Relaxed structures from a DFT study of the Σ5 (110)/(7-10)[001] asymmetric tilt grain boundary in rock-salt TiN

They can include metastable forms and reference structures, such as a clean host or a free molecule. Learned potentials proposed many of the starting structures, and made any amorphous part.

One form of the boundary (84 N and 84 Ti atoms), relaxed in r2SCAN:
168
Lattice="4.2322 0 0 0 14.963 -0.0034 0 -3.4842 26.8592" pbc="T T T"
N 1.058 0.742 0.748
N 1.058 3.705 0.73
Ti 3.174 3.729 0.705
N 1.058 6.723 0.737
Ti 3.174 6.734 0.709
Ti 3.174 0.746 0.752
Ti 3.174 9.737 0.756
N 1.058 9.76 0.766
N 1.058 12.729 0.769
Ti 3.174 12.731 0.803
N 3.174 2.252 2.216
Ti 1.058 5.229 2.204
N 3.174 5.193 2.193
Ti 1.058 8.25 2.191
N 3.174 8.221 2.221
Ti 1.058 2.227 2.264
Ti 1.058 11.249 2.303
N 3.174 11.248 2.301
Ti 1.058 14.188 2.257
N 3.174 14.227 2.285
N 1.058 6.729 3.648
Ti 3.174 0.794 3.726
Ti 3.174 3.696 3.736
N 1.058 3.753 3.74
Ti 3.174 6.672 3.675
N 1.058 9.727 3.743
N 1.058 0.786 3.778
Ti 3.174 9.72 3.77
N 1.058 12.707 3.848
Ti 3.174 12.781 3.898
Ti 1.058 8.137 5.052
N 3.174 8.157 5.066
Ti 1.058 -0.593 5.16
Ti 1.058 5.298 5.163
N 3.174 5.299 5.214
N 3.174 2.291 5.316
Ti 1.058 11.118 5.277
N 3.174 11.195 5.264
N 3.174 14.258 5.3
Ti 1.058 2.41 5.385
Ti 3.174 0.743 6.648
N 1.058 0.762 6.692
Ti 3.174 4.005 6.654
N 1.058 6.962 6.715
N 1.058 3.879 6.789
Ti 3.174 7.172 6.832
Ti 3.174 10.898 7.265
N 1.058 11.047 7.29
Ti 1.058 8.979 7.745
N 3.174 8.981 7.717
Ti 1.058 5.425 8.046
N 3.174 5.416 8.095
Ti 1.058 0.507 8.685
N 3.174 0.645 8.665
N 1.058 13.573 9.07
Ti 3.174 13.555 9.214
Ti 1.058 11.525 9.273
N 3.174 11.472 9.35
N 1.058 9.419 9.749
Ti 3.174 9.386 9.78
Ti 3.174 5.323 10.125
N 1.058 5.314 10.178
Ti 1.058 7.382 10.247
N 3.174 7.393 10.21
N 3.174 3.233 10.498
Ti 1.058 3.256 10.597
N 1.058 1.111 10.733
Ti 3.174 1.16 10.679
N 3.174 -1.011 11.135
Ti 1.058 -1.012 11.192
Ti 3.174 11.822 11.504
N 1.058 11.857 11.511
Ti 1.058 9.784 11.825
N 3.174 9.767 11.887
N 1.058 7.695 12.19
Ti 3.174 7.683 12.233
Ti 1.058 5.586 12.341
N 3.174 5.583 12.371
N 1.058 3.485 12.551
Ti 3.174 3.497 12.621
Ti 1.058 1.378 12.856
N 3.174 1.396 12.878
Ti 3.174 -0.697 13.188
N 1.058 -0.705 13.275
N 3.174 12.178 13.583
Ti 1.058 12.17 13.67
N 1.058 10.077 13.98
Ti 3.174 10.095 14.002
Ti 1.058 7.976 14.238
N 3.174 7.988 14.307
N 1.058 5.89 14.488
Ti 3.174 5.886 14.517
Ti 1.058 3.79 14.625
N 3.174 3.778 14.669
N 1.058 1.706 14.971
Ti 3.174 1.689 15.034
N 3.174 -0.384 15.347
Ti 1.058 -0.349 15.355
N 1.058 12.484 15.723
Ti 3.174 12.485 15.667
N 3.174 10.362 16.125
Ti 1.058 10.313 16.179
Ti 3.174 8.217 16.262
N 1.058 8.24 16.36
N 1.058 4.08 16.649
Ti 3.174 4.091 16.611
Ti 1.058 6.15 16.733
N 3.174 6.158 16.68
Ti 1.058 2.087 17.078
N 3.174 2.054 17.109
N 1.058 0 17.509
Ti 1.058 -2.082 17.644
Ti 3.174 -0.052 17.585
N 3.174 -2.1 17.789
N 1.058 10.828 18.193
Ti 3.174 10.966 18.173
Ti 3.174 6.048 18.812
N 1.058 6.057 18.764
N 1.058 2.492 19.141
Ti 3.174 2.494 19.113
N 3.174 0.426 19.568
Ti 1.058 0.574 19.593
Ti 1.058 4.301 20.027
N 3.174 4.511 20.143
N 3.174 7.594 20.069
Ti 1.058 7.468 20.205
Ti 1.058 10.729 20.211
N 3.174 10.711 20.166
Ti 3.174 9.063 21.473
N 1.058 9.182 21.543
N 1.058 -2.785 21.559
N 1.058 0.278 21.594
Ti 3.174 0.354 21.581
N 1.058 6.174 21.645
Ti 3.174 6.175 21.695
Ti 3.174 12.066 21.698
N 1.058 3.315 21.792
Ti 3.174 3.336 21.806
Ti 1.058 -1.308 22.96
N 3.174 -1.234 23.01
N 3.174 1.746 23.115
Ti 1.058 1.753 23.089
N 3.174 7.719 23.118
Ti 1.058 7.777 23.123
Ti 1.058 10.679 23.132
N 3.174 10.686 23.081
N 3.174 4.744 23.21
Ti 1.058 4.801 23.183
N 1.058 -2.754 24.574
Ti 3.174 -2.716 24.602
N 1.058 0.225 24.557
Ti 3.174 0.224 24.555
N 1.058 3.252 24.638
N 1.058 9.221 24.642
Ti 3.174 9.246 24.594
Ti 3.174 3.223 24.668
Ti 3.174 6.243 24.654
N 1.058 6.28 24.666
Ti 1.058 -1.259 26.056
N 3.174 -1.256 26.089
Ti 1.058 1.736 26.103
N 3.174 1.713 26.092
Ti 1.058 4.739 26.149
N 3.174 4.749 26.121
N 3.174 7.767 26.129
Ti 1.058 10.727 26.106
N 3.174 10.73 26.11
Ti 1.058 7.743 26.153

One form of the boundary (91 N and 91 Ti atoms), relaxed in r2SCAN:
182
Lattice="4.2322 0 0 0 14.963 0.001 -2.1161 -6.8993 29.2185" pbc="T T T"
Ti 3.174 5.221 0.738
Ti 3.174 8.231 0.725
N 1.058 11.242 0.738
Ti 3.174 14.225 0.743
N 1.058 2.222 0.752
Ti 3.174 2.239 0.752
N 1.058 5.229 0.751
N 1.058 8.243 0.752
Ti 3.174 11.227 0.769
N 1.058 14.214 0.756
N 3.174 0.746 2.238
Ti 1.058 3.723 2.224
Ti 1.058 6.738 2.233
N 3.174 6.706 2.211
Ti 1.058 9.762 2.23
N 3.174 9.758 2.243
Ti 1.058 12.71 2.233
Ti 1.058 0.735 2.285
N 3.174 3.719 2.26
N 3.174 12.736 2.273
Ti 3.174 8.232 3.639
N 1.058 5.222 3.699
Ti 3.174 5.228 3.747
N 1.058 8.232 3.703
N 1.058 -0.745 3.785
Ti 3.174 -0.706 3.768
N 1.058 2.234 3.782
Ti 3.174 2.195 3.763
N 1.058 11.238 3.762
Ti 3.174 11.247 3.873
Ti 1.058 9.617 5.121
Ti 1.058 3.775 5.22
Ti 1.058 6.693 5.174
N 3.174 6.75 5.201
N 3.174 9.74 5.194
Ti 1.058 12.811 5.158
N 3.174 0.717 5.329
N 3.174 3.733 5.257
N 3.174 12.726 5.293
Ti 1.058 0.786 5.39
Ti 3.174 8.236 6.515
Ti 3.174 -0.875 6.712
Ti 3.174 2.34 6.663
N 1.058 5.245 6.731
N 1.058 8.348 6.677
N 1.058 -0.847 6.773
N 1.058 2.271 6.768
Ti 3.174 5.272 6.808
Ti 1.058 6.885 7.989
N 3.174 6.878 8.019
Ti 1.058 3.704 8.152
N 3.174 3.673 8.199
Ti 1.058 -1.373 8.739
N 3.174 -1.282 8.723
N 1.058 11.674 9.141
Ti 3.174 11.65 9.339
N 3.174 9.623 9.508
Ti 1.058 9.686 9.676
N 1.058 7.571 9.936
Ti 3.174 7.569 9.898
Ti 3.174 3.488 10.232
N 1.058 3.473 10.301
Ti 1.058 5.526 10.426
N 3.174 5.543 10.388
N 3.174 1.386 10.596
Ti 1.058 1.407 10.708
N 1.058 -0.74 10.788
Ti 3.174 -0.652 10.783
Ti 1.058 12.13 11.285
N 3.174 12.096 11.252
N 1.058 10.003 11.644
Ti 3.174 9.952 11.701
Ti 1.058 7.91 12.016
N 3.174 7.914 12.03
N 1.058 5.844 12.381
Ti 3.174 5.85 12.372
Ti 1.058 3.721 12.492
N 3.174 3.725 12.5
N 1.058 1.624 12.685
Ti 3.174 1.647 12.741
Ti 1.058 -0.48 12.954
N 3.174 -0.462 12.953
Ti 3.174 -2.56 13.331
N 1.058 -2.554 13.39
Ti 1.058 10.312 13.717
N 3.174 10.321 13.778
N 1.058 8.238 14.135
Ti 3.174 8.238 14.123
Ti 1.058 6.124 14.444
N 3.174 6.14 14.431
Ti -1.058 4.033 14.61
N 1.058 4.033 14.61
N -1.058 1.926 14.788
Ti 1.058 1.942 14.775
Ti -1.058 -0.173 15.096
N 1.058 -0.173 15.084
N -1.058 -2.255 15.441
Ti 1.058 -2.246 15.502
N 1.058 10.619 15.829
Ti -1.058 10.625 15.888
N -1.058 8.528 16.266
Ti 1.058 8.546 16.265
Ti -1.058 6.419 16.478
N 1.058 6.442 16.534
N -1.058 4.341 16.719
Ti 1.058 4.345 16.727
Ti -1.058 2.215 16.847
N 1.058 2.222 16.838
N -1.058 0.152 17.189
Ti 1.058 0.156 17.203
Ti -1.058 -1.887 17.518
N 1.058 -1.938 17.575
Ti 1.058 -4.064 17.934
N -1.058 -4.03 17.967
Ti -1.058 8.718 18.436
N 1.058 8.805 18.431
Ti 1.058 6.659 18.511
N -1.058 6.679 18.623
N -1.058 2.523 18.831
Ti 1.058 2.54 18.793
N 1.058 4.593 18.918
Ti -1.058 4.577 18.987
Ti -1.058 0.496 19.321
N 1.058 0.494 19.283
Ti 1.058 -1.62 19.543
N -1.058 -1.558 19.711
Ti -1.058 -3.584 19.88
N 1.058 -3.608 20.078
N -1.058 9.347 20.496
Ti 1.058 9.439 20.48
N -1.058 4.392 21.021
Ti 1.058 4.362 21.067
N -1.058 1.188 21.2
Ti 1.058 1.18 21.23
Ti -1.058 2.794 22.411
N 1.058 8.912 22.446
N 1.058 -0.283 22.542
N 1.058 2.82 22.488
N 1.058 5.795 22.451
Ti -1.058 8.94 22.507
Ti -1.058 5.726 22.556
Ti -1.058 -0.17 22.704
Ti 1.058 7.28 23.829
N -1.058 -4.661 23.926
N -1.058 7.349 23.89
N -1.058 -1.674 24.025
N -1.058 1.316 24.018
Ti 1.058 1.373 24.045
N -1.058 4.333 23.962
Ti 1.058 4.29 23.999
Ti 1.058 -4.745 24.061
Ti 1.058 -1.551 24.098
Ti -1.058 -3.181 25.346
N 1.058 5.831 25.437
N 1.058 8.811 25.434
N 1.058 -3.172 25.457
N 1.058 -0.166 25.516
Ti -1.058 2.838 25.472
N 1.058 2.844 25.52
Ti -1.058 5.871 25.456
Ti -1.058 8.771 25.451
Ti -1.058 -0.167 25.58
N -1.058 -4.671 26.946
Ti 1.058 7.331 26.934
Ti 1.058 -4.645 26.986
N -1.058 -1.692 26.976
Ti 1.058 -1.697 26.989
Ti 1.058 1.327 26.986
N -1.058 1.359 27.008
N -1.058 4.347 26.96
Ti 1.058 4.343 26.995
N -1.058 7.32 26.981
Ti -1.058 -6.159 28.476
N 1.058 -6.148 28.463
Ti -1.058 -3.162 28.45
N 1.058 -3.176 28.481
Ti -1.058 -0.166 28.494
N 1.058 -0.178 28.467
Ti -1.058 2.844 28.481
N 1.058 2.836 28.468
Ti -1.058 5.827 28.467
N 1.058 5.844 28.467

One form of the boundary (95 N and 95 Ti atoms), relaxed in r2SCAN:
190
Lattice="4.2322 0 0 0 14.963 0.0006 -2.1161 -7.492 29.8865" pbc="T T T"
N 1.058 2.236 0.729
Ti 3.174 2.232 0.725
N 1.058 5.214 0.729
Ti 3.174 5.233 0.704
N 1.058 8.248 0.749
Ti 3.174 8.246 0.743
N 1.058 11.229 0.781
Ti 3.174 11.224 0.783
N 1.058 14.209 0.759
Ti 3.174 14.228 0.773
Ti 1.058 0.716 2.237
N 3.174 0.765 2.242
Ti 1.058 3.733 2.241
N 3.174 3.734 2.178
Ti 1.058 6.745 2.177
N 3.174 6.711 2.204
Ti 1.058 9.73 2.29
N 3.174 9.727 2.278
Ti 1.058 12.711 2.274
N 3.174 12.729 2.29
Ti 3.174 2.278 3.695
N 1.058 5.224 3.689
Ti 3.174 5.17 3.707
N 1.058 8.245 3.74
N 1.058 -0.729 3.791
Ti 3.174 -0.65 3.831
N 1.058 2.283 3.754
Ti 3.174 8.191 3.757
N 1.058 11.19 3.803
Ti 3.174 11.2 3.843
Ti 1.058 6.674 5.017
N 3.174 6.715 5.105
Ti 1.058 0.908 5.162
Ti 1.058 9.683 5.239
Ti 1.058 12.726 5.178
N 3.174 12.745 5.165
N 3.174 0.782 5.286
N 3.174 3.812 5.303
N 3.174 9.628 5.286
Ti 1.058 3.904 5.357
N 1.058 2.287 6.635
Ti 3.174 2.309 6.6
Ti 3.174 5.612 6.655
N 1.058 5.46 6.767
N 1.058 -1.692 7.143
Ti 3.174 13.115 7.129
Ti 3.174 9.24 7.296
N 1.058 9.169 7.529
Ti 1.058 11.191 7.645
N 3.174 11.236 7.606
Ti 1.058 7.184 7.94
N 3.174 7.154 7.971
Ti 1.058 2.565 8.605
N 3.174 2.732 8.607
N 1.058 0.704 9.045
Ti 1.058 -1.294 9.192
Ti 3.174 0.668 9.169
N 3.174 -1.368 9.263
N 1.058 11.519 9.609
Ti 3.174 11.54 9.63
N 3.174 9.403 9.834
Ti 1.058 9.376 9.86
N 1.058 7.286 10.023
Ti 3.174 7.256 10.015
N 3.174 5.245 10.442
Ti 3.174 3.219 10.632
Ti 1.058 5.252 10.561
N 1.058 3.158 10.693
N 3.174 1.049 11.084
Ti 1.058 1.075 11.118
N 1.058 -1.056 11.373
Ti 3.174 -1.098 11.416
Ti 1.058 11.8 11.659
N 3.174 11.797 11.701
N 1.058 9.71 11.925
Ti 3.174 9.716 11.947
Ti 1.058 7.642 12.191
N 3.174 7.62 12.204
N 1.058 5.533 12.521
Ti 3.174 5.526 12.557
Ti 1.058 3.426 12.832
N 3.174 3.444 12.818
Ti 3.174 1.362 13.139
N 1.058 1.343 13.204
Ti 1.058 -0.746 13.47
N 3.174 -0.746 13.477
N 1.058 -2.844 13.761
Ti 3.174 -2.847 13.762
Ti 1.058 10.006 14.026
N 3.174 10.011 14.038
N 1.058 7.917 14.307
Ti 3.174 7.919 14.343
Ti 1.058 5.83 14.6
N 3.174 5.826 14.647
Ti -1.058 3.736 14.943
N 1.058 3.736 14.943
N -1.058 1.646 15.24
Ti 1.058 1.642 15.286
Ti -1.058 -0.447 15.544
N 1.058 -0.445 15.579
N -1.058 -2.539 15.849
Ti 1.058 -2.534 15.861
Ti -1.058 10.32 16.125
N 1.058 10.316 16.125
N -1.058 8.218 16.41
Ti 1.058 8.219 16.417
Ti -1.058 6.111 16.748
N 1.058 6.129 16.683
N -1.058 4.028 17.069
Ti 1.058 4.046 17.055
Ti -1.058 1.947 17.33
N 1.058 1.939 17.366
Ti 1.058 -0.17 17.695
N -1.058 -0.148 17.683
Ti -1.058 -2.244 17.94
N 1.058 -2.238 17.962
N -1.058 -4.325 18.186
Ti 1.058 -4.328 18.228
N 1.058 8.529 18.514
Ti -1.058 8.57 18.47
N -1.058 6.424 18.802
Ti 1.058 6.397 18.768
N 1.058 4.314 19.194
Ti 1.058 2.22 19.325
Ti -1.058 4.253 19.255
N -1.058 2.227 19.445
Ti -1.058 0.216 19.871
N 1.058 0.187 19.864
Ti 1.058 -1.904 20.027
N -1.058 -1.931 20.053
Ti -1.058 -4.068 20.256
N 1.058 -4.047 20.278
N -1.058 8.84 20.624
Ti -1.058 6.804 20.718
Ti 1.058 8.766 20.695
N 1.058 6.768 20.842
N -1.058 4.741 21.279
Ti 1.058 4.907 21.282
N -1.058 0.319 21.915
Ti 1.058 0.289 21.946
Ti 1.058 -3.719 22.242
N -1.058 -3.764 22.281
N 1.058 -1.697 22.358
Ti -1.058 -1.768 22.591
N 1.058 9.165 22.743
Ti -1.058 -5.642 22.758
N 1.058 2.012 23.12
Ti -1.058 1.86 23.232
Ti -1.058 5.163 23.286
N 1.058 5.185 23.252
Ti 1.058 3.568 24.53
N -1.058 -2.156 24.601
Ti 1.058 -2.211 24.648
N -1.058 3.66 24.584
N -1.058 6.69 24.601
N -1.058 -5.272 24.722
Ti 1.058 -5.254 24.709
Ti 1.058 6.565 24.724
N -1.058 0.758 24.782
Ti 1.058 0.798 24.869
Ti -1.058 -3.727 26.044
N 1.058 -3.718 26.083
N 1.058 -0.773 26.146
Ti -1.058 -0.719 26.13
N 1.058 5.19 26.132
Ti -1.058 8.122 26.056
N 1.058 8.202 26.095
N 1.058 2.248 26.198
Ti -1.058 2.303 26.18
Ti -1.058 5.194 26.192
N -1.058 -5.257 27.597
Ti 1.058 -5.239 27.612
N -1.058 -2.255 27.608
Ti 1.058 -2.258 27.597
Ti 1.058 3.739 27.646
N -1.058 6.707 27.645
Ti 1.058 6.756 27.65
Ti 1.058 0.728 27.709
N -1.058 0.761 27.682
N -1.058 3.738 27.709
Ti -1.058 -6.756 29.114
N 1.058 -6.737 29.128
Ti -1.058 -3.752 29.104
N 1.058 -3.757 29.106
Ti -1.058 -0.774 29.144
N 1.058 -0.776 29.138
Ti -1.058 2.239 29.183
N 1.058 2.258 29.158
Ti -1.058 5.24 29.161
N 1.058 5.237 29.158

The cleaved cell (10 N and 10 Ti atoms), relaxed in r2SCAN:
20
Lattice="4.2322 0 0 0 2.9926 0 0 0 27.963" pbc="T T F"
N 4.231 1.5 7.288
Ti 2.115 1.5 7.42
Ti 4.231 0.003 8.647
N 2.115 0.003 8.722
Ti 2.115 1.5 10.214
N 4.231 1.5 10.251
N 2.115 0.003 11.733
Ti 4.231 0.003 11.749
N 4.231 1.5 13.228
Ti 2.115 1.5 13.259
N 2.115 0.003 14.735
Ti 4.231 0.003 14.704
Ti 2.115 1.5 16.214
N 4.231 1.5 16.23
N 2.115 0.003 17.712
Ti 4.231 0.003 17.749
N 4.231 1.5 19.241
Ti 2.115 1.5 19.316
Ti 4.231 0.003 20.543
N 2.115 0.003 20.675
